Relaxed surfaces of CuZnGe2Hf2 (Immm)

Miller indices refer to the conventional cell with roughly a = 3.8 Å, b = 3.8 Å, c = 13.7 Å. A slab's termination, or an adsorbate's site, needn't be the most stable one. Unless it was free, the lattice is the bulk crystal's, which may come from another functional.

A (112) slab (4 Cu, 8 Ge, 8 Hf and 4 Zn atoms), relaxed in r2SCAN:
24
Lattice="5.3601 0 0 -0.0439 7.3157 0 0 0 23.6494" pbc="T T F"
Ge 0.044 1.558 7.316
Hf 2.731 2.053 7.871
Zn 1.24 6.726 8.126
Ge 2.751 4.679 8.203
Cu 4.108 6.792 8.223
Hf 0.057 4.029 8.57
Ge 2.717 0.616 10.067
Hf 0.046 1.176 10.181
Zn 4.025 5.783 10.536
Cu 1.372 5.8 10.608
Hf 2.733 3.217 10.903
Ge 0.06 3.675 11.195
Ge 0.028 7.03 12.454
Hf 2.759 0.173 12.746
Cu 4.076 4.905 13.042
Zn 1.423 4.922 13.113
Hf 0.086 2.213 13.468
Ge 2.775 2.773 13.583
Hf 0.031 6.676 15.08
Cu 1.34 3.913 15.427
Ge 2.697 6.026 15.447
Zn 4.208 3.979 15.523
Hf 2.761 1.337 15.778
Ge 0.088 1.831 16.333

A (112) slab with H added as an adsorbate (8 Cu, 16 Ge, 1 H, 16 Hf and 8 Zn atoms), relaxed in r2SCAN with the first 24 atoms held:
49
Lattice="5.3162 7.3157 0 -5.4041 7.3157 0 0 0 23.6494" pbc="T T F"
Ge 0.044 1.558 6.066
Ge 0 8.874 6.066
Hf -2.673 9.368 6.621
Hf 2.687 9.368 6.621
Zn -4.12 6.726 6.876
Zn 1.24 6.726 6.876
Ge -2.61 4.679 6.953
Ge 2.751 4.679 6.953
Cu -1.252 6.792 6.973
Cu 4.108 6.792 6.973
Hf 0.057 4.029 7.32
Hf 0.013 11.345 7.32
Ge -2.687 7.932 8.817
Ge 2.673 7.932 8.817
Hf 0.046 1.176 8.931
Hf 0.002 8.492 8.931
Zn -1.336 5.783 9.286
Zn 4.025 5.783 9.286
Cu -3.988 5.8 9.358
Cu 1.372 5.8 9.358
Hf -2.671 10.532 9.653
Hf 2.689 10.532 9.653
Ge 0.06 3.675 9.945
Ge 0.016 10.991 9.945
Ge 0.026 7.039 11.214
Ge -0.019 14.355 11.215
Hf -2.646 7.475 11.474
Hf 2.71 7.494 11.475
Cu -1.295 4.906 11.797
Cu -1.35 12.217 11.839
Zn 1.416 4.904 11.913
Zn 1.378 12.236 11.867
Hf 0.09 2.223 12.241
Hf 0.029 9.541 12.246
Ge -2.634 10.061 12.313
Ge 2.729 10.09 12.334
Hf 0.023 6.658 13.837
Hf -0.012 13.957 13.838
Ge 2.702 6.082 14.073
Ge -2.66 6.032 14.175
Cu 1.269 11.227 14.198
Cu 1.395 3.892 14.318
Zn -1.136 3.977 14.295
Zn -1.23 11.284 14.397
Hf 2.714 8.672 14.529
Hf -2.638 8.687 14.556
Ge 0.045 1.771 15.063
Ge 0.083 9.092 15.075
H -2.702 10.581 15.297

A (112) slab with H added as an adsorbate (8 Cu, 16 Ge, 1 H, 16 Hf and 8 Zn atoms), relaxed in r2SCAN with the first 24 atoms held:
49
Lattice="5.3162 7.3157 0 -5.4041 7.3157 0 0 0 23.6494" pbc="T T F"
Ge 0.044 1.558 6.066
Ge 0 8.874 6.066
Hf -2.673 9.368 6.621
Hf 2.687 9.368 6.621
Zn -4.12 6.726 6.876
Zn 1.24 6.726 6.876
Ge -2.61 4.679 6.953
Ge 2.751 4.679 6.953
Cu -1.252 6.792 6.973
Cu 4.108 6.792 6.973
Hf 0.057 4.029 7.32
Hf 0.013 11.345 7.32
Ge -2.687 7.932 8.817
Ge 2.673 7.932 8.817
Hf 0.046 1.176 8.931
Hf 0.002 8.492 8.931
Zn -1.336 5.783 9.286
Zn 4.025 5.783 9.286
Cu -3.988 5.8 9.358
Cu 1.372 5.8 9.358
Hf -2.671 10.532 9.653
Hf 2.689 10.532 9.653
Ge 0.06 3.675 9.945
Ge 0.016 10.991 9.945
Ge 0.028 7.033 11.204
Ge -0.01 14.347 11.225
Hf -2.645 7.492 11.491
Hf 2.726 7.485 11.489
Cu -1.292 4.907 11.809
Zn 1.42 4.923 11.818
Cu -1.317 12.225 11.783
Zn 1.379 12.236 11.884
Hf 0.076 2.217 12.23
Hf 0.032 9.525 12.218
Ge -2.637 10.091 12.335
Ge 2.72 10.074 12.353
Hf 0.001 6.668 13.828
Hf -0.076 14.024 13.887
Ge 2.624 5.951 14.035
Cu 1.296 3.928 14.133
Ge -2.703 6.051 14.177
Cu 1.297 11.231 14.196
Zn -1.223 3.977 14.318
Zn -1.189 11.298 14.271
Hf -2.651 8.67 14.545
Hf 2.762 8.611 14.553
Ge 0.135 1.973 15.13
Ge 0.053 9.143 15.082
H 4.067 7.337 15.254
